Relaxed crystal structures

BeIn2SiO6 (C2), relaxed in r2SCAN:
{"group": "C2", "cell": {"a": 9.459, "b": 9.079, "c": 5.166, "beta": 101.98}, "sites": [["In", "2a", 0, 0.906, 0], ["In", "2b", 0, 0.1052, 0.5], ["In", "2a", 0, 0.3098, 0], ["In", "2b", 0, 0.7068, 0.5], ["Si", "4c", 0.3022, 0.0843, 0.9581], ["Be", "4c", 0.2988, 0.9117, 0.4656], ["O", "4c", 0.1248, 0.0961, 0.899], ["O", "4c", 0.1191, 0.9073, 0.3925], ["O", "4c", 0.3743, 0.2304, 0.1123], ["O", "4c", 0.377, 0.7739, 0.6248], ["O", "4c", 0.3529, 0.0602, 0.6753], ["O", "4c", 0.3487, 0.9473, 0.1642]]}
